Relaxed structures: Fm-3m Ag(111) on P42/mnm GeO2(100)

7 cells of Ag(111) on 4 of GeO2(100), with [10-1] along [001]; the film is strained by +4.3% and −4.0% in the plane and +0.1% along its normal. The learned potential PET-MAD placed the film on the substrate, for up to three pairs of terminations. DFT then relaxed up to 6 Å on each side of the interface, with the rest of the substrate held and the rest of the film rigid, and the same atoms of each slab alone.

The interface (Ag35Ge32O64), relaxed in r2SCAN+rVV10:
131
Lattice="2.8753 0 0 0 17.5983 0 0 0 43.2" pbc="T T F"
O 2.874 1.603 7.033
O 2.874 6.002 7.033
O 2.874 10.402 7.033
O 2.874 14.802 7.033
Ge 1.437 2.125 8.006
Ge 1.437 6.524 8.006
Ge 1.437 10.924 8.006
Ge 1.437 15.323 8.006
O 0 3.203 8.776
O 0 7.603 8.776
O 0 12.002 8.776
O 0 16.402 8.776
O 1.438 0.923 9.39
O 1.438 5.323 9.39
O 1.438 9.722 9.39
O 1.438 14.122 9.39
Ge 0 0.002 10.204
Ge 0 4.402 10.204
Ge 0 8.802 10.204
Ge 0 13.201 10.204
O 1.438 3.545 11.049
O 1.438 7.944 11.049
O 1.438 12.344 11.049
O 1.438 16.743 11.049
O 0 1.345 11.556
O 0 5.744 11.556
O 0 10.144 11.556
O 0 14.543 11.556
Ge 1.438 2.2 12.407
Ge 1.438 6.599 12.407
Ge 1.438 10.999 12.407
Ge 1.438 15.399 12.407
O 0 3.055 13.263
O 0 7.455 13.263
O 0 11.855 13.263
O 0 16.254 13.263
O 1.438 0.856 13.751
O 1.438 5.255 13.751
O 1.438 9.655 13.751
O 1.438 14.054 13.751
Ge 0 0 14.607
Ge 0 4.4 14.607
Ge 0 8.799 14.607
Ge 0 13.199 14.607
O 1.438 3.544 15.463
O 1.438 7.943 15.463
O 1.438 12.343 15.463
O 1.438 16.743 15.463
O 0 1.344 15.951
O 0 5.744 15.951
O 0 10.143 15.951
O 0 14.543 15.951
Ge 1.438 2.2 16.807
Ge 1.438 6.599 16.807
Ge 1.438 10.999 16.807
Ge 1.438 15.399 16.807
O 0 3.055 17.662
O 0 7.455 17.662
O 0 11.855 17.662
O 0 16.254 17.662
O 1.438 0.856 18.151
O 1.438 5.255 18.151
O 1.438 9.655 18.151
O 1.438 14.054 18.151
Ge 0 0 19.006
Ge 0 4.4 19.006
Ge 0 8.799 19.006
Ge 0 13.199 19.006
O 1.439 3.541 19.857
O 1.435 7.941 19.857
O 1.436 12.339 19.858
O 1.438 16.74 19.857
O 0.002 1.337 20.375
O 2.872 5.735 20.375
O 2.87 10.132 20.378
O 0 14.535 20.374
Ge 1.441 2.208 21.21
Ge 1.432 6.606 21.211
Ge 1.431 11 21.215
Ge 1.438 15.403 21.208
O 0.005 3.12 22.039
O 2.865 7.521 22.034
O 2.866 11.918 22.035
O 0.002 16.32 22.033
O 1.444 1.004 22.653
O 1.44 5.401 22.653
O 1.423 9.797 22.662
O 1.432 14.2 22.652
Ge 0.012 4.344 23.408
Ge 2.846 8.736 23.415
Ge 2.859 13.142 23.403
Ge 0.01 17.542 23.399
O 1.453 3.779 24.408
O 1.401 8.151 24.399
O 1.418 12.559 24.384
O 1.45 16.966 24.387
Ag 0.803 7.32 26.739
Ag 0.342 2.28 26.771
Ag 1.966 4.807 26.767
Ag 2.427 9.849 26.787
Ag 1.192 12.345 26.776
Ag 2.815 14.861 26.79
Ag 1.567 17.375 26.787
Ag 0.083 0.656 29.097
Ag 1.73 3.176 29.104
Ag 0.493 5.691 29.075
Ag 2.153 8.198 29.096
Ag 0.927 10.718 29.102
Ag 2.564 13.223 29.104
Ag 1.327 15.743 29.11
Ag 1.483 1.51 31.44
Ag 0.251 4.025 31.44
Ag 1.894 6.539 31.44
Ag 0.661 9.053 31.44
Ag 2.304 11.567 31.44
Ag 1.072 14.081 31.44
Ag 2.715 16.595 31.44
Ag 0.011 2.38 33.775
Ag 1.654 4.894 33.775
Ag 0.422 7.408 33.775
Ag 2.065 9.922 33.775
Ag 0.832 12.436 33.775
Ag 2.475 14.95 33.775
Ag 1.243 17.464 33.775
Ag 2.654 0.724 36.132
Ag 1.422 3.239 36.132
Ag 0.189 5.753 36.132
Ag 1.832 8.267 36.132
Ag 0.6 10.781 36.132
Ag 2.243 13.295 36.132
Ag 1.011 15.809 36.132

The strained slab of Fm-3m Ag(111) alone (Ag35), relaxed in r2SCAN+rVV10:
35
Lattice="2.8753 0 0 0 17.5983 0 0 0 22.4" pbc="T T F"
Ag 0.314 2.314 6.507
Ag 1.959 4.83 6.509
Ag 0.719 7.342 6.506
Ag 2.369 9.859 6.512
Ag 1.133 12.37 6.508
Ag 2.776 14.884 6.509
Ag 1.544 17.397 6.51
Ag 0.078 0.661 8.862
Ag 1.725 3.175 8.863
Ag 0.495 5.689 8.863
Ag 2.134 8.201 8.863
Ag 0.905 10.717 8.865
Ag 2.546 13.231 8.862
Ag 1.314 15.745 8.865
Ag 1.484 1.525 11.202
Ag 0.252 4.04 11.202
Ag 1.895 6.554 11.202
Ag 0.663 9.068 11.202
Ag 2.306 11.582 11.202
Ag 1.073 14.096 11.202
Ag 2.716 16.61 11.202
Ag 0.012 2.395 13.537
Ag 1.655 4.909 13.537
Ag 0.423 7.423 13.537
Ag 2.066 9.937 13.537
Ag 0.834 12.451 13.537
Ag 2.477 14.965 13.537
Ag 1.244 17.479 13.537
Ag 2.655 0.739 15.894
Ag 1.423 3.253 15.894
Ag 0.191 5.767 15.894
Ag 1.834 8.281 15.894
Ag 0.601 10.796 15.894
Ag 2.244 13.31 15.894
Ag 1.012 15.824 15.894
